Relaxed structures: P6/mmm Li3N(10-10) on P-3m1 CaZn2P2(0001)

2 cells of Li3N(10-10) on 2 of CaZn2P2(0001), with [0001] along [11-20]; the film is strained by +3.9% and −4.0% in the plane and +0.6% along its normal. The learned potential PET-MAD placed the film on the substrate, for up to three pairs of terminations. DFT then relaxed up to 6 Å on each side of the interface, with the rest of the substrate held and the rest of the film rigid, and the same atoms of each slab alone.

The interface (8 Ca, 48 Li, 16 N, 16 P and 16 Zn atoms), relaxed in r2SCAN+rVV10:
104
Lattice="4.0037 0 0 0 6.9347 0 0 0 64" pbc="T T F"
Zn 2 1.157 6.697
Zn 4.002 4.624 6.697
P 4.001 2.312 7.053
P 1.999 5.779 7.053
Ca 4.003 0 8.966
Ca 2.001 3.467 8.966
P 2.002 1.155 10.736
P 0 4.622 10.736
Zn 0 2.312 11.432
Zn 2.002 5.779 11.432
Zn 2.002 1.156 13.24
Zn 0 4.623 13.24
P 0 2.312 13.945
P 2.002 5.779 13.945
Ca 0 0 15.732
Ca 2.002 3.467 15.732
P 2.002 1.156 17.518
P 0 4.623 17.518
Zn 0 2.312 18.223
Zn 2.002 5.779 18.223
Zn 2.002 1.156 20.031
Zn 0 4.623 20.031
P 0 2.312 20.735
P 2.002 5.779 20.735
Ca 0 0 22.522
Ca 2.002 3.467 22.522
P 2.002 1.156 24.308
P 0 4.623 24.308
Zn 0 2.312 25.013
Zn 2.002 5.779 25.013
Zn 2.002 1.156 26.821
Zn 0 4.623 26.821
P 0 2.307 27.532
P 2.002 5.779 27.511
Ca 2.003 3.538 29.286
Ca 0.001 6.855 29.304
P 2.004 1.138 30.992
P 0.003 4.641 31.302
Zn 0.002 2.297 31.405
Zn 2.006 5.849 32.237
Li 2.005 3.439 32.748
Li 2.008 1.071 33.377
Li 0.006 6.084 34.044
N 2.008 6.221 34.203
N 2.007 2.622 34.458
Li 0.005 2.656 34.463
Li 2.006 4.441 34.994
Li 2.004 0.926 35.434
Li 2.017 2.759 36.441
Li 2.02 6.058 36.419
Li 0.013 0.93 37.475
N 2.015 0.922 37.467
Li 0.015 4.411 37.471
N 2.017 4.416 37.499
Li 2.015 2.669 38.504
Li 2.015 6.136 38.504
Li 2.016 0.935 39.589
Li 2.016 4.402 39.589
Li 0.014 2.669 40.617
N 2.014 2.668 40.62
Li 0.014 6.136 40.617
N 2.014 6.135 40.62
Li 2.015 0.935 41.649
Li 2.015 4.402 41.649
Li 2.016 2.669 42.734
Li 2.016 6.136 42.734
Li 0.014 0.935 43.761
N 2.014 0.934 43.765
Li 0.014 4.403 43.761
N 2.014 4.402 43.765
Li 2.015 2.669 44.793
Li 2.015 6.136 44.793
Li 2.016 0.935 45.878
Li 2.016 4.402 45.878
Li 0.014 2.669 46.906
N 2.014 2.668 46.909
Li 0.014 6.136 46.906
N 2.014 6.135 46.909
Li 2.015 0.935 47.938
Li 2.015 4.402 47.938
Li 2.016 2.669 49.023
Li 2.016 6.136 49.023
Li 0.014 0.935 50.05
N 2.014 0.934 50.053
Li 0.014 4.403 50.05
N 2.014 4.402 50.053
Li 2.015 2.669 51.082
Li 2.015 6.136 51.082
Li 2.016 0.935 52.167
Li 2.016 4.402 52.167
Li 0.013 2.668 53.184
N 2.014 2.667 53.188
Li 0.013 6.135 53.184
N 2.014 6.134 53.188
Li 2.01 0.932 54.214
Li 2.01 4.4 54.214
Li 2.02 2.664 55.294
Li 2.02 6.132 55.294
Li 0.016 0.929 56.339
N 2.015 0.929 56.314
Li 0.016 4.396 56.339
N 2.015 4.396 56.314
Li 2.016 2.661 57.374
Li 2.016 6.128 57.374

The strained slab of P6/mmm Li3N(10-10) alone (48 Li and 16 N atoms), relaxed in r2SCAN+rVV10:
64
Lattice="4.0037 0 0 0 6.9347 0 0 0 38.4" pbc="T T F"
Li 2.021 0.947 7.161
Li 2.021 4.414 7.161
Li 0.019 2.681 8.198
N 2.018 2.684 8.222
Li 0.019 6.148 8.198
N 2.018 6.151 8.222
Li 2.02 0.951 9.241
Li 2.02 4.418 9.241
Li 2.02 2.685 10.324
Li 2.02 6.153 10.324
N 2.02 0.954 11.349
N 2.02 4.421 11.349
Li 0.019 0.952 11.353
Li 0.019 4.42 11.353
Li 2.02 2.688 12.37
Li 2.02 6.156 12.37
Li 2.021 0.954 13.455
Li 2.021 4.422 13.455
Li 0.019 2.689 14.482
N 2.019 2.687 14.486
Li 0.019 6.156 14.482
N 2.019 6.155 14.486
Li 2.02 0.955 15.514
Li 2.02 4.422 15.514
Li 2.021 2.688 16.599
Li 2.021 6.155 16.599
Li 0.019 0.955 17.627
N 2.019 0.954 17.63
Li 0.019 4.422 17.627
N 2.019 4.421 17.63
Li 2.02 2.688 18.659
Li 2.02 6.156 18.659
Li 2.021 0.954 19.744
Li 2.021 4.422 19.744
Li 0.019 2.689 20.771
N 2.019 2.687 20.774
Li 0.019 6.156 20.771
N 2.019 6.155 20.774
Li 2.02 0.955 21.803
Li 2.02 4.422 21.803
Li 2.021 2.688 22.888
Li 2.021 6.155 22.888
Li 0.019 0.955 23.916
N 2.019 0.954 23.919
Li 0.019 4.422 23.916
N 2.019 4.421 23.919
Li 2.02 2.688 24.947
Li 2.02 6.156 24.947
Li 2.021 0.954 26.032
Li 2.021 4.422 26.032
Li 0.019 2.687 27.049
Li 0.019 6.154 27.049
N 2.019 2.686 27.054
N 2.019 6.153 27.054
Li 2.016 0.952 28.08
Li 2.016 4.419 28.08
Li 2.026 2.684 29.159
Li 2.026 6.151 29.159
Li 0.021 0.948 30.204
N 2.02 0.948 30.179
Li 0.021 4.415 30.204
N 2.02 4.415 30.179
Li 2.022 2.68 31.239
Li 2.022 6.147 31.239
